Relaxed structures: Fm-3m LiH(100) on C2/m Al2O3(100)

4 cells of LiH(100) on 2 of Al2O3(100), with [01-1] along [001]; the film is strained by +2.9% and −0.6% in the plane and −0.4% along its normal. The learned potential PET-MAD placed the film on the substrate, for up to three pairs of terminations. DFT then relaxed up to 6 Å on each side of the interface, with the rest of the substrate held and the rest of the film rigid, and the same atoms of each slab alone.

The interface (32 Al, 36 H, 36 Li and 48 O atoms), relaxed in r2SCAN+rVV10:
152
Lattice="0 5.6097 0 -5.8057 0 0 0 0 51.84" pbc="T T F"
O -4.354 1.139 6.565
O -1.451 1.139 6.565
O -4.355 4.311 6.59
O -1.452 4.311 6.59
Al -2.902 5.534 6.824
Al 0 5.534 6.824
Al -4.354 2.719 7.404
Al -1.451 2.719 7.404
O -5.805 2.703 8.419
O -2.902 2.703 8.419
O -5.805 5.559 8.643
O -2.902 5.559 8.643
Al -4.354 5.522 9.609
Al -1.451 5.522 9.609
Al -5.805 2.798 10.3
Al -2.902 2.798 10.3
O -4.354 3.965 10.393
O -1.451 3.965 10.393
O -4.353 1.454 10.498
O -1.451 1.454 10.498
O -2.903 2.636 12.246
O 0 2.636 12.246
O -2.903 0.106 12.374
O 0 0.106 12.374
Al -4.354 1.284 12.416
Al -1.451 1.284 12.416
Al -2.903 4.162 13.184
Al 0 4.162 13.184
O -4.354 4.113 14.166
O -1.451 4.113 14.166
O -4.354 1.406 14.275
O -1.451 1.406 14.275
Al -2.903 1.357 15.257
Al 0 1.357 15.257
Al -4.354 4.235 16.025
Al -1.451 4.235 16.025
O -2.903 5.413 16.067
O 0 5.413 16.067
O -2.903 2.883 16.195
O 0 2.883 16.195
O -4.354 4.061 17.948
O -1.451 4.061 17.948
O -4.354 1.531 18.076
O -1.451 1.531 18.076
Al -2.903 2.709 18.118
Al 0 2.709 18.118
Al -4.354 5.587 18.886
Al -1.451 5.587 18.886
O -2.903 5.538 19.868
O 0 5.538 19.868
O -2.903 2.831 19.977
O 0 2.831 19.977
Al -4.354 2.782 20.959
Al -1.451 2.782 20.959
Al -2.903 0.05 21.727
Al 0 0.05 21.727
O -4.354 1.228 21.768
O -1.451 1.228 21.768
O -4.354 4.308 21.897
O -1.451 4.308 21.897
O -2.904 5.484 23.658
O -0.001 5.485 23.658
O -2.904 2.953 23.772
O -0.001 2.953 23.772
Al -4.355 4.128 23.819
Al -1.452 4.128 23.819
Al -2.903 1.405 24.59
Al -0.001 1.405 24.59
O -4.355 1.375 25.573
O -1.452 1.375 25.573
O -4.354 4.233 25.683
O -1.451 4.233 25.683
Al -2.903 4.211 26.665
Al 0 4.211 26.664
Al -4.354 1.397 27.438
Al -1.451 1.397 27.438
O -2.902 2.663 27.538
O 0 2.663 27.538
O -2.902 0.138 27.559
O 0 0.138 27.559
H -4.354 1.408 29.33
H -1.451 1.408 29.33
Li -5.805 2.9 29.477
Li -2.902 2.9 29.477
Li -5.805 5.513 29.485
Li -2.902 5.513 29.485
H -4.353 4.206 29.648
H -1.45 4.206 29.648
H -5.804 0.031 31.506
H -2.901 0.031 31.506
Li -4.353 1.404 31.521
Li -1.45 1.404 31.521
H -5.804 2.775 31.507
H -2.901 2.775 31.507
Li -4.353 4.206 31.508
Li -1.45 4.206 31.508
Li -5.804 0.001 33.496
Li -2.901 0.001 33.496
H -4.353 1.403 33.501
H -1.45 1.403 33.501
Li -5.804 2.805 33.497
Li -2.901 2.805 33.497
H -4.353 4.208 33.503
H -1.45 4.208 33.503
H -5.804 0 35.491
H -2.901 0 35.491
Li -4.352 1.403 35.491
Li -1.45 1.403 35.491
H -5.804 2.805 35.491
H -2.901 2.805 35.491
Li -4.352 4.208 35.491
Li -1.45 4.208 35.491
Li -5.804 0 37.478
Li -2.901 0 37.478
H -4.352 1.403 37.478
H -1.45 1.403 37.478
Li -5.804 2.805 37.478
Li -2.901 2.805 37.478
H -4.352 4.208 37.478
H -1.45 4.208 37.478
H -5.804 0 39.466
H -2.901 0 39.466
Li -4.352 1.403 39.466
Li -1.45 1.403 39.466
H -5.804 2.805 39.466
H -2.901 2.805 39.466
Li -4.352 4.208 39.466
Li -1.45 4.208 39.466
Li -5.804 0 41.454
Li -2.901 0 41.454
H -4.352 1.403 41.454
H -1.45 1.403 41.454
Li -5.804 2.805 41.454
Li -2.901 2.805 41.454
H -4.352 4.208 41.454
H -1.45 4.208 41.454
H -5.803 0.001 43.422
H -2.9 0.001 43.422
Li -4.354 1.403 43.427
Li -1.451 1.403 43.427
H -5.803 2.806 43.422
H -2.9 2.806 43.422
Li -4.354 4.208 43.427
Li -1.451 4.208 43.427
Li -5.805 2.803 45.338
Li -2.902 2.803 45.338
Li -5.805 5.608 45.338
Li -2.902 5.608 45.338
H -4.352 1.403 45.403
H -1.449 1.403 45.403
H -4.352 4.208 45.403
H -1.449 4.208 45.403

The strained slab of Fm-3m LiH(100) alone (36 H and 36 Li atoms), relaxed in r2SCAN+rVV10:
72
Lattice="0 5.6097 0 -5.8057 0 0 0 0 30.24" pbc="T T F"
Li -5.801 0 7.228
Li -2.898 0 7.228
H -4.35 1.403 7.178
H -1.447 1.403 7.178
Li -5.801 2.805 7.228
Li -2.898 2.805 7.228
H -4.35 4.208 7.178
H -1.447 4.208 7.178
H -5.801 0.001 9.168
H -2.898 0.001 9.168
Li -4.35 1.403 9.162
Li -1.447 1.403 9.162
H -5.801 2.806 9.168
H -2.898 2.806 9.168
Li -4.35 4.208 9.162
Li -1.447 4.208 9.162
Li -5.801 0.001 11.142
Li -2.898 0.001 11.142
H -4.349 1.403 11.144
H -1.446 1.403 11.144
Li -5.801 2.806 11.142
Li -2.898 2.806 11.142
H -4.349 4.208 11.144
H -1.446 4.208 11.144
H -5.8 0.001 13.116
H -2.897 0.001 13.116
Li -4.349 1.403 13.116
Li -1.446 1.403 13.116
H -5.8 2.806 13.116
H -2.897 2.806 13.116
Li -4.349 4.208 13.116
Li -1.446 4.208 13.116
Li -5.8 0.001 15.104
Li -2.897 0.001 15.104
H -4.349 1.403 15.104
H -1.446 1.403 15.104
Li -5.8 2.806 15.104
Li -2.897 2.806 15.104
H -4.349 4.208 15.104
H -1.446 4.208 15.104
H -5.8 0.001 17.092
H -2.897 0.001 17.092
Li -4.349 1.403 17.092
Li -1.446 1.403 17.092
H -5.8 2.806 17.092
H -2.897 2.806 17.092
Li -4.349 4.208 17.092
Li -1.446 4.208 17.092
Li -5.8 0.001 19.079
Li -2.897 0.001 19.079
H -4.349 1.403 19.079
H -1.446 1.403 19.079
Li -5.8 2.806 19.079
Li -2.897 2.806 19.079
H -4.349 4.208 19.079
H -1.446 4.208 19.079
H -5.799 0.002 21.048
H -2.896 0.002 21.048
H -5.799 2.806 21.048
H -2.896 2.806 21.048
Li -4.35 1.404 21.052
Li -1.447 1.404 21.052
Li -4.35 4.209 21.052
Li -1.447 4.209 21.052
H -4.348 1.404 23.029
H -1.445 1.404 23.029
Li -5.801 2.804 22.964
Li -2.898 2.804 22.964
H -4.348 4.209 23.029
H -1.445 4.209 23.029
Li -5.801 5.609 22.964
Li -2.898 5.609 22.964
